Relaxed surfaces of CsTe20Sc16 (P-6m2)

Miller indices refer to the conventional cell with roughly a = 8.3 Å, c = 19.6 Å. A slab's termination, or an adsorbate's site, needn't be the most stable one. Unless it was free, the lattice is the bulk crystal's, which may come from another functional.

A (21-30) slab (4 Cs, 64 Sc and 80 Te atoms), relaxed in r2SCAN+rVV10 with the first 64 atoms held:
148
Lattice="19.5812 0 0 0 21.9305 0 0 0 26.7892" pbc="T T F"
Sc 1.715 1.566 11.356
Sc 5.261 1.566 11.356
Cs 9.791 1.566 11.356
Sc 14.321 1.566 11.356
Sc 17.866 1.566 11.356
Sc 1.714 12.529 11.352
Sc 5.28 12.547 11.373
Sc 14.302 12.547 11.373
Sc 17.868 12.529 11.352
Te 0 10.182 11.809
Te 6.797 10.186 11.797
Te 12.784 10.186 11.797
Te 0 21.148 11.808
Te 6.797 21.136 11.81
Te 12.784 21.136 11.81
Te 3.418 7.831 12.259
Te 16.163 7.831 12.259
Te 3.43 18.798 12.26
Te 16.151 18.798 12.26
Sc 1.714 5.481 12.717
Sc 5.28 5.49 12.691
Sc 14.302 5.49 12.691
Sc 17.868 5.481 12.717
Sc 5.28 16.425 12.717
Sc 14.302 16.425 12.717
Sc 1.714 16.453 12.711
Sc 17.868 16.453 12.711
Te 0 3.132 13.164
Te 6.797 3.14 13.173
Te 12.784 3.14 13.173
Te 0 14.098 13.164
Te 6.838 14.098 13.164
Te 12.743 14.098 13.164
Te 3.418 0.783 13.618
Te 16.163 0.783 13.618
Te 3.418 11.75 13.616
Te 16.163 11.75 13.616
Sc 1.715 9.399 14.069
Sc 5.261 9.399 14.069
Cs 9.791 9.399 14.069
Sc 14.321 9.399 14.069
Sc 17.866 9.399 14.069
Sc 1.714 20.361 14.065
Sc 5.28 20.379 14.086
Sc 14.302 20.379 14.086
Sc 17.868 20.361 14.065
Te 0 7.05 14.521
Te 6.797 7.038 14.523
Te 12.784 7.038 14.523
Te 0 18.014 14.522
Te 6.797 18.018 14.511
Te 12.784 18.018 14.511
Te 3.43 4.699 14.973
Te 16.151 4.699 14.973
Te 3.418 15.664 14.972
Te 16.163 15.664 14.972
Sc 5.28 2.327 15.43
Sc 14.302 2.327 15.43
Sc 1.714 2.354 15.425
Sc 17.868 2.354 15.425
Sc 1.714 13.313 15.43
Sc 5.28 13.322 15.404
Sc 14.302 13.322 15.404
Sc 17.868 13.313 15.43
Te 3.387 6.978 8.124
Te 16.194 6.978 8.124
Te 3.378 17.957 8.123
Te 16.203 17.957 8.123
Te 6.466 2.445 8.913
Te 13.115 2.445 8.913
Te 6.428 13.423 8.875
Te 13.153 13.423 8.875
Te 0 2.483 9.044
Sc 1.681 4.812 9.023
Sc 17.9 4.812 9.023
Sc 5.231 4.86 9.048
Sc 14.35 4.86 9.048
Te 0 13.45 9.044
Sc 1.688 15.776 9.028
Sc 5.196 15.837 9.047
Sc 14.385 15.837 9.047
Sc 17.893 15.776 9.028
Te 3.384 10.958 9.512
Te 16.197 10.958 9.512
Te 3.375 21.926 9.504
Te 16.207 21.926 9.504
Sc 1.822 8.626 10.058
Sc 5.066 8.648 10.125
Sc 14.516 8.648 10.125
Sc 17.759 8.626 10.058
Sc 1.824 19.593 10.068
Sc 5.063 19.625 10.125
Sc 14.518 19.625 10.125
Sc 17.757 19.593 10.068
Te 6.905 6.471 10.488
Te 12.676 6.471 10.488
Te 6.902 17.434 10.484
Te 12.68 17.434 10.484
Te 0 6.425 10.582
Cs 9.791 14.611 10.582
Te 0 17.39 10.577
Te 3.422 3.909 11.03
Te 16.16 3.909 11.03
Te 3.422 14.871 11.04
Te 16.159 14.871 11.04
Te 0 0.033 15.702
Te 0 10.992 15.718
Te 6.939 21.926 15.801
Te 12.643 21.926 15.801
Te 6.868 10.963 15.864
Te 12.713 10.963 15.864
Te 3.384 8.456 16.175
Te 16.197 8.456 16.175
Te 3.402 19.427 16.211
Te 16.179 19.427 16.211
Sc 1.571 6.223 16.728
Sc 18.01 6.223 16.728
Sc 1.57 17.196 16.724
Sc 18.011 17.196 16.724
Sc 5.372 6.201 16.813
Sc 14.209 6.201 16.813
Sc 5.371 17.181 16.773
Sc 14.211 17.181 16.773
Te 0 3.866 17.286
Te 0 14.841 17.287
Cs 9.791 17.332 17.33
Te 6.512 3.823 17.407
Te 13.069 3.823 17.407
Te 6.588 14.814 17.371
Te 12.994 14.814 17.371
Sc 1.659 20.988 17.742
Sc 17.922 20.988 17.742
Sc 5.187 21.072 17.731
Sc 14.394 21.072 17.731
Te 3.332 1.366 17.782
Te 16.249 1.366 17.782
Sc 1.666 9.999 17.757
Sc 17.915 9.999 17.757
Sc 5.089 10.085 17.783
Sc 14.492 10.085 17.783
Te 3.316 12.345 17.785
Te 16.265 12.345 17.785
Te 0 7.813 18.67
Te 0 18.796 18.665
Te 6.071 18.796 18.972
Te 13.51 18.796 18.972
Te 5.534 7.775 19.162
Te 14.048 7.775 19.162

A (21-31) slab (4 Cs, 64 Sc and 80 Te atoms), relaxed in r2SCAN+rVV10 with the first 64 atoms held:
148
Lattice="21.2633 0 0 -8.078 20.3885 0 0 0 29.4286" pbc="T T F"
Sc 13.17 2.699 12.391
Sc 9.139 12.864 12.417
Sc 3.229 2.964 12.515
Sc -0.8 13.178 12.535
Te 8.504 10.109 12.646
Te 4.499 20.324 12.66
Sc 16.454 3.99 12.906
Sc 12.413 14.19 12.901
Cs 7.4 4.617 13.137
Te 5.456 1.307 13.176
Te -0.891 8.071 13.157
Te 1.413 11.516 13.164
Te -4.919 18.27 13.16
Sc -1.653 5.241 13.377
Sc -5.694 15.441 13.371
Te 18.84 2.409 13.584
Te 12.461 9.151 13.563
Te 14.801 12.604 13.585
Te 8.422 19.343 13.565
Sc 11.572 6.27 13.759
Sc 1.631 6.551 13.84
Sc 7.508 16.47 13.773
Sc -2.401 16.717 13.866
Te 10.968 3.492 13.998
Te 6.926 13.7 13.985
Sc 14.837 7.564 14.245
Sc 10.801 17.755 14.242
Te 1.532 1.449 14.503
Te 3.832 4.896 14.526
Te -2.508 11.645 14.502
Te -0.166 15.099 14.523
Sc -3.268 8.815 14.716
Sc -7.306 19.006 14.712
Te 14.873 2.523 14.906
Te 17.224 5.983 14.928
Te 10.846 12.721 14.906
Te 13.185 16.176 14.929
Sc 9.939 9.843 15.078
Sc 5.908 20.008 15.104
Sc -0.002 10.109 15.203
Sc -4.032 20.323 15.222
Te 9.345 7.08 15.348
Te 5.273 17.254 15.334
Sc 17.26 0.946 15.588
Sc 13.223 11.135 15.594
Te -0.072 5.026 15.847
Cs 4.169 11.761 15.824
Te -4.122 15.215 15.845
Te 2.224 8.452 15.864
Te -1.818 18.66 15.851
Sc -0.847 2.197 16.059
Sc -4.884 12.385 16.064
Te 13.269 6.099 16.253
Te 15.609 9.554 16.272
Te 9.229 16.295 16.251
Te 11.57 19.748 16.272
Sc 8.341 13.414 16.446
Sc 12.355 3.226 16.461
Sc -1.6 13.696 16.528
Sc 2.446 3.472 16.553
Te 11.773 0.456 16.673
Te 7.737 10.636 16.685
Sc 15.648 4.511 16.929
Sc 11.606 14.708 16.933
Te 14.926 5.045 8.137
Te 5.593 20.061 8.338
Sc 13.935 2.359 8.778
Te -0.06 7.48 9.047
Sc 17.177 3.586 9.249
Te 19.592 2.028 9.411
Te 9.332 18.68 9.441
Te 13.285 8.693 9.483
Sc -0.965 4.806 9.712
Te 8.158 13.389 9.793
Sc 12.559 5.844 9.927
Te 11.58 3.131 9.966
Cs 2.016 19.681 10.024
Sc 8.252 16.057 10.128
Sc 2.287 6.105 10.216
Te 2.325 0.768 10.316
Te 4.338 4.306 10.259
Sc 15.496 6.994 10.303
Te -1.674 11.195 10.408
Sc 11.556 17.288 10.599
Sc -2.335 8.365 10.742
Te 13.954 15.729 10.822
Te 11.729 12.199 10.872
Sc 6.707 19.512 10.887
Te 15.67 1.979 10.994
Te 17.954 5.619 11.025
Sc -6.66 18.516 10.984
Te 10.172 6.658 11.23
Sc 10.886 9.416 11.228
Sc 0.617 9.513 11.279
Sc 18.08 0.419 11.427
Te 5.923 16.806 11.364
Sc -3.415 19.81 11.375
Te -1.326 18.057 11.482
Sc 13.981 10.57 11.61
Te -3.3 14.651 11.81
Sc -0.029 1.661 11.884
Te 0.714 4.47 11.934
Te 3.062 8.142 11.868
Sc -3.975 11.882 12.1
Te 16.43 9.066 12.197
Te 14.063 5.554 12.312
Te 10.01 15.742 12.355
Te 12.309 19.331 12.365
Te -1.626 8.486 17.092
Te 0.705 12.122 17.133
Te -5.83 18.672 17.233
Te 4.594 1.744 17.348
Sc 14.584 15.843 17.332
Cs 1.792 17.403 17.332
Sc 18.777 5.739 17.515
Te 7.694 19.716 17.465
Te 18.088 2.926 17.556
Sc 10.877 6.826 17.567
Te 13.953 13.082 17.669
Te 11.751 9.593 17.759
Sc 6.617 16.91 17.796
Sc -3.147 17.301 17.926
Sc 0.835 7.045 18.107
Sc 14.14 8.034 18.067
Te 0.795 1.822 18.196
Sc 10.152 18.29 18.224
Te 10.532 4.264 18.359
Sc 17.289 9.2 18.454
Te 6.644 14.26 18.469
Te -3.333 11.985 18.632
Te 3.044 5.311 18.695
Te -1.255 15.45 18.657
Sc 13.426 0.167 18.834
Sc -0.806 10.596 18.834
Sc 13.051 19.546 18.915
Te 14.241 2.924 19.076
Te 16.384 6.534 19.056
Te 12.359 16.626 19.056
Sc 3.067 0.233 19.251
Sc 16.596 1.323 19.273
Sc 19.854 2.345 19.849
Te 5.032 18.038 19.839
Te -0.949 5.208 20.031
Sc 1.397 3.666 20.237
Te 0.803 8.895 20.198
Te -3.406 18.69 20.303
Te 10.568 20.128 20.434
Te 1.107 1.023 21.437

A (11-20) slab (3 Cs, 48 Sc and 60 Te atoms), relaxed in r2SCAN+rVV10 with the first 55 atoms held:
111
Lattice="14.3569 0 0 0 19.5812 0 0 0 28.8326" pbc="T T F"
Te 5.982 0 12.343
Te 13.161 0 12.345
Sc 3.592 1.714 12.348
Sc 10.77 1.714 12.34
Te 1.197 3.418 12.343
Te 8.376 3.418 12.345
Sc 3.578 5.28 12.324
Te 13.155 6.797 12.334
Te 13.155 12.784 12.334
Sc 3.578 14.302 12.324
Te 1.197 16.163 12.343
Te 8.376 16.163 12.345
Sc 3.592 17.868 12.348
Sc 10.77 17.868 12.34
Sc 10.756 5.28 12.364
Te 5.976 6.797 12.354
Te 5.976 12.784 12.354
Sc 10.756 14.302 12.364
Te 2.392 0 14.416
Te 9.571 0 14.416
Sc 0 1.715 14.416
Sc 7.174 1.714 14.416
Te 4.786 3.43 14.416
Te 11.963 3.418 14.416
Sc 0 5.261 14.416
Sc 7.201 5.28 14.416
Te 2.404 6.797 14.416
Te 9.571 6.838 14.416
Cs 0 9.791 14.416
Te 9.571 12.743 14.416
Te 2.404 12.784 14.416
Sc 0 14.321 14.416
Sc 7.201 14.302 14.416
Te 4.786 16.151 14.416
Te 11.963 16.163 14.416
Sc 0 17.866 14.416
Sc 7.174 17.868 14.416
Te 5.982 0 16.489
Te 13.161 0 16.488
Sc 3.592 1.714 16.484
Sc 10.77 1.714 16.493
Te 1.197 3.418 16.49
Te 8.376 3.418 16.487
Sc 3.578 5.28 16.508
Sc 10.756 5.28 16.469
Te 5.976 6.797 16.479
Te 13.155 6.797 16.498
Te 5.976 12.784 16.479
Te 13.155 12.784 16.498
Sc 3.578 14.302 16.508
Sc 10.756 14.302 16.469
Te 1.197 16.163 16.49
Te 8.376 16.163 16.487
Sc 3.592 17.868 16.484
Sc 10.77 17.868 16.493
Te 5.989 6.099 7.816
Te 5.989 13.482 7.816
Te 5.932 0 8.117
Te 1.281 3.349 8.118
Te 1.281 16.232 8.118
Sc 3.602 1.667 8.584
Sc 3.552 5.142 8.599
Sc 3.552 14.439 8.599
Sc 3.602 17.915 8.584
Cs 7.263 9.791 9.835
Te 9.621 6.579 10.134
Te 9.621 13.003 10.134
Te 9.595 0 10.22
Te 11.991 3.378 10.23
Te 11.991 16.203 10.23
Sc 7.177 1.563 10.32
Sc 0.017 1.806 10.326
Sc 7.186 5.37 10.268
Te 2.252 6.874 10.289
Te 2.252 12.708 10.289
Sc 7.186 14.211 10.268
Sc 0.017 17.775 10.326
Sc 7.177 18.018 10.32
Te 2.291 0 10.426
Te 4.887 3.387 10.4
Sc 0.002 5.078 10.403
Sc 0.002 14.503 10.403
Te 4.887 16.194 10.4
Te 2.291 0 18.407
Te 4.887 3.387 18.432
Sc 0.002 5.078 18.43
Sc 0.002 14.503 18.43
Te 4.887 16.194 18.432
Sc 7.177 1.563 18.512
Sc 0.017 1.806 18.507
Te 2.252 6.874 18.544
Te 2.252 12.708 18.544
Sc 0.017 17.775 18.507
Sc 7.177 18.018 18.512
Te 9.595 0 18.613
Te 11.991 3.378 18.603
Sc 7.186 5.37 18.565
Sc 7.186 14.211 18.565
Te 11.991 16.203 18.603
Te 9.621 6.579 18.698
Te 9.621 13.003 18.698
Cs 7.263 9.791 18.998
Sc 3.602 1.667 20.248
Sc 3.552 5.142 20.233
Sc 3.552 14.439 20.233
Sc 3.602 17.915 20.248
Te 5.932 0 20.716
Te 1.281 3.349 20.715
Te 1.281 16.232 20.715
Te 5.989 6.099 21.017
Te 5.989 13.482 21.017

A (11-21) slab (3 Cs, 48 Sc and 60 Te atoms), relaxed in r2SCAN+rVV10 with the first 45 atoms held:
111
Lattice="14.3569 0 0 7.1784 20.015 0 0 0 29.3494" pbc="T T F"
Te 4.786 1.64 12.345
Te 11.963 1.627 12.342
Sc 17.935 12.708 12.549
Sc 10.756 12.7 12.588
Sc 7.201 3.449 12.727
Sc 14.357 3.43 12.724
Te 2.404 4.934 13.042
Te 8.376 14.525 12.955
Te 15.554 14.526 12.953
Te 9.571 4.973 13.05
Sc 10.77 16.194 13.303
Sc 17.948 16.192 13.311
Cs 14.357 7.862 13.662
Te 13.161 17.869 13.662
Te 20.339 17.87 13.661
Sc 10.77 19.547 14.012
Sc 17.948 19.545 14.02
Te 9.571 10.751 14.273
Te 16.761 10.79 14.281
Te 1.197 1.198 14.371
Te 8.376 1.199 14.368
Sc 7.201 12.275 14.596
Sc 14.357 12.294 14.6
Sc 10.756 3.024 14.735
Sc 3.578 3.016 14.774
Te 11.963 14.097 14.981
Te 19.142 14.084 14.979
Te 5.976 4.507 15.06
Te 13.155 4.503 15.078
Sc 7.174 15.764 15.334
Sc 14.357 15.763 15.334
Te 9.571 17.44 15.689
Te 16.749 17.44 15.689
Sc 7.174 19.117 16.044
Sc 14.357 19.118 16.044
Te 5.976 10.363 16.299
Te 13.155 10.359 16.318
Te 4.784 0.769 16.397
Te 11.964 0.782 16.399
Sc 17.935 11.842 16.642
Sc 10.756 11.85 16.604
Sc 7.178 2.572 16.778
Sc 14.38 2.591 16.782
Te 8.376 13.668 17.007
Te 15.554 13.667 17.01
Te 5.865 12.479 7.933
Te 13.032 12.632 7.872
Te 8.538 15.477 8.761
Te 15.728 15.469 8.767
Sc 10.71 13.556 8.903
Sc 17.908 13.557 8.901
Cs 5.331 8.866 9.516
Te 13.084 18.737 9.464
Te 20.254 18.739 9.462
Sc 10.794 17.014 9.629
Sc 17.972 17.011 9.634
Te 1.33 1.999 10.124
Te 8.524 2.03 10.148
Sc 3.586 0.23 10.246
Sc 10.759 0.237 10.244
Te 16.672 11.492 10.23
Te 9.501 11.506 10.259
Sc 7.193 13.195 10.326
Sc 14.339 13.185 10.277
Te 5.903 5.045 10.64
Te 13.122 5.083 10.748
Sc 3.546 3.694 10.903
Sc 10.76 3.734 10.93
Te 12.028 14.921 11.038
Te 19.21 14.92 11.037
Sc 7.183 16.656 11.151
Sc 14.365 16.653 11.155
Te 9.496 18.269 11.777
Te 16.675 18.273 11.778
Sc 14.342 20.008 11.851
Sc 21.52 19.999 11.852
Te 6.025 11.297 12.217
Te 13.194 11.301 12.186
Cs 8.501 7.439 16.105
Te 2.433 4.009 17.167
Te 9.624 3.96 17.18
Sc 10.763 15.307 17.498
Sc 17.943 15.31 17.491
Te 13.093 17.036 17.57
Te 20.272 17.035 17.572
Sc 10.786 18.646 18.188
Sc 17.967 18.649 18.186
Te 1.268 0.356 18.322
Te 8.445 0.354 18.325
Sc 7.135 11.589 18.441
Sc 14.325 11.58 18.456
Te 9.511 10.271 18.651
Te 16.698 10.311 18.681
Sc 3.578 2.127 19.052
Sc 10.772 2.092 19.089
Te 5.928 3.768 19.09
Te 13.102 3.755 19.1
Sc 7.181 15.066 19.113
Sc 14.357 15.068 19.114
Te 4.929 13.301 19.222
Te 12.107 13.296 19.222
Sc 7.218 18.272 19.727
Sc 14.39 18.272 19.73
Te 9.51 16.564 19.886
Te 16.687 16.565 19.881
Sc 7.119 1.728 20.464
Sc 14.307 1.725 20.469
Te 12.137 19.812 20.581
Te 19.324 19.799 20.593
Te 2.285 2.633 21.473
Te 9.453 2.62 21.489

A (22-41) slab (5 Cs, 80 Sc and 100 Te atoms), relaxed in r2SCAN+rVV10 with the first 75 atoms held:
185
Lattice="14.3569 0 0 7.1784 39.3811 0 0 0 28.1334" pbc="T T F"
Cs 7.178 28.773 12.006
Te 5.976 12.058 12.331
Te 13.155 12.06 12.311
Te 9.582 31.749 12.321
Te 16.75 31.709 12.317
Sc 3.578 13.57 12.461
Sc 10.756 13.566 12.5
Sc 7.178 33.277 12.483
Sc 14.38 33.258 12.481
Te 8.376 15.419 12.678
Te 15.554 15.419 12.675
Te 11.964 35.097 12.675
Te 19.141 35.11 12.677
Sc 3.592 17.114 12.86
Sc 10.77 17.114 12.852
Sc 7.178 36.803 12.856
Sc 14.352 36.805 12.856
Te 5.982 18.818 13.036
Te 13.161 18.818 13.037
Te 9.571 38.509 13.036
Te 16.75 38.509 13.036
Sc 7.174 0.832 13.217
Sc 14.357 0.833 13.217
Sc 10.77 20.523 13.213
Sc 17.948 20.522 13.221
Te 4.786 2.539 13.397
Te 11.963 2.527 13.396
Te 8.376 22.217 13.397
Te 15.554 22.217 13.395
Sc 7.201 4.378 13.592
Sc 14.357 4.359 13.59
Sc 10.756 24.066 13.612
Sc 17.935 24.071 13.572
Te 13.155 25.579 13.742
Te 2.404 5.887 13.752
Te 9.571 5.927 13.756
Te 5.976 25.577 13.761
Cs 14.357 8.864 14.067
Te 2.404 11.841 14.382
Te 9.571 11.8 14.377
Te 5.976 31.53 14.391
Te 13.155 31.532 14.372
Sc 7.201 13.35 14.541
Sc 14.357 13.369 14.543
Sc 17.935 33.042 14.522
Sc 10.756 33.038 14.561
Te 4.786 15.189 14.736
Te 11.963 15.201 14.737
Te 8.376 34.892 14.739
Te 15.554 34.892 14.736
Sc 7.174 16.896 14.917
Sc 14.357 16.895 14.917
Sc 10.77 36.587 14.913
Sc 17.948 36.586 14.921
Te 9.571 18.6 15.097
Te 16.749 18.6 15.097
Te 13.161 38.291 15.098
Te 20.339 38.291 15.096
Sc 3.592 0.614 15.273
Sc 10.77 0.613 15.282
Sc 7.174 20.304 15.277
Sc 14.357 20.306 15.278
Te 1.197 2.308 15.458
Te 8.376 2.309 15.456
Te 4.786 22.012 15.458
Te 11.963 21.999 15.457
Sc 10.756 4.162 15.633
Sc 3.578 4.158 15.672
Sc 14.357 23.832 15.651
Sc 7.201 23.85 15.653
Te 5.976 5.67 15.803
Te 13.155 5.668 15.822
Te 9.571 25.4 15.817
Te 16.761 25.36 15.812
Cs 14.357 28.336 16.127
Te 6.069 13.67 7.805
Te 15.637 15.955 8.479
Sc 3.558 14.157 8.757
Te 5.952 19.265 8.836
Sc 3.625 17.554 9.121
Te 15.65 22.585 9.183
Te 6.006 25.296 9.155
Sc 17.971 20.858 9.478
Sc 17.911 24.323 9.849
Te 5.941 32.338 10.097
Te 13.127 32.464 10.054
Te 2.275 12.222 10.243
Te 9.613 12.462 10.17
Sc 7.197 13.717 10.401
Te 8.51 35.436 10.496
Te 15.723 35.433 10.502
Sc 14.371 13.977 10.573
Te 11.991 15.671 10.581
Sc 17.915 33.524 10.686
Sc 10.736 33.566 10.666
Te 4.879 15.66 10.783
Sc 14.376 17.23 10.847
Sc 7.173 17.467 10.856
Te 9.595 19.038 10.93
Te 13.118 38.739 10.901
Te 20.332 38.747 10.879
Sc 10.813 37.036 11.047
Sc 18.01 37.073 11.019
Te 16.65 19.015 11.131
Te 1.335 2.697 11.209
Te 8.521 2.692 11.216
Sc 7.178 20.587 11.197
Sc 14.384 20.829 11.224
Te 11.994 22.4 11.288
Sc 3.627 0.994 11.397
Sc 10.818 0.972 11.356
Te 5.956 5.786 11.423
Te 13.095 5.82 11.458
Te 4.885 22.39 11.466
Sc 7.2 24.366 11.54
Cs 8.263 9.114 11.597
Sc 14.361 24.073 11.646
Te 9.616 25.617 11.555
Te 16.612 25.868 11.711
Sc 3.582 4.467 11.76
Sc 10.757 4.458 11.777
Te 5.893 11.491 16.356
Te 13.055 11.515 16.393
Te 9.438 31.222 16.397
Te 16.795 31.473 16.545
Sc 7.195 33.022 16.501
Sc 14.374 32.723 16.597
Te 8.438 14.987 16.675
Te 15.618 14.982 16.681
Te 12.071 34.7 16.66
Cs 8.607 8.648 16.752
Sc 3.54 13.068 16.798
Sc 10.726 13.109 16.792
Te 19.171 34.694 16.83
Sc 7.192 36.273 16.922
Te 5.91 18.393 17.013
Te 13.089 18.391 17.015
Sc 14.347 36.527 16.956
Te 9.455 38.089 17.017
Sc 3.598 16.664 17.093
Sc 10.772 16.668 17.116
Te 16.766 38.068 17.231
Sc 7.163 0.251 17.295
Sc 14.367 0.497 17.3
Te 4.883 2.085 17.352
Te 8.436 21.792 17.41
Te 15.622 21.801 17.408
Te 11.995 2.064 17.542
Sc 10.777 20.055 17.469
Sc 17.956 20.066 17.451
Sc 14.38 3.758 17.577
Sc 7.181 4.029 17.743
Te 13.07 25.24 17.842
Te 5.904 25.274 17.805
Te 2.273 5.53 17.867
Sc 10.689 23.671 17.89
Sc 17.912 23.661 17.912
Te 9.636 5.208 17.984
Sc 7.104 13.043 18.275
Sc 14.307 13.038 18.304
Sc 10.739 32.767 18.263
Sc 10.778 36.215 18.625
Sc 7.203 16.533 18.662
Sc 14.384 16.535 18.662
Te 2.265 11.776 18.914
Te 9.433 11.778 18.918
Te 8.461 34.496 18.934
Sc 3.609 0.206 18.99
Te 4.935 14.808 18.995
Te 12.12 14.805 19.001
Sc 7.206 19.857 19.02
Sc 14.387 19.858 19.012
Te 13.186 31.759 18.951
Te 9.485 18.143 19.338
Te 16.67 18.145 19.331
Te 13.081 37.843 19.288
Sc 3.557 3.595 19.357
Sc 7.099 23.388 19.382
Sc 14.301 23.359 19.404
Te 1.27 1.798 19.647
Te 4.944 21.471 19.706
Te 12.125 21.473 19.705
Te 6.06 4.12 20.322
Te 9.439 24.406 20.272
Te 16.627 24.434 20.266
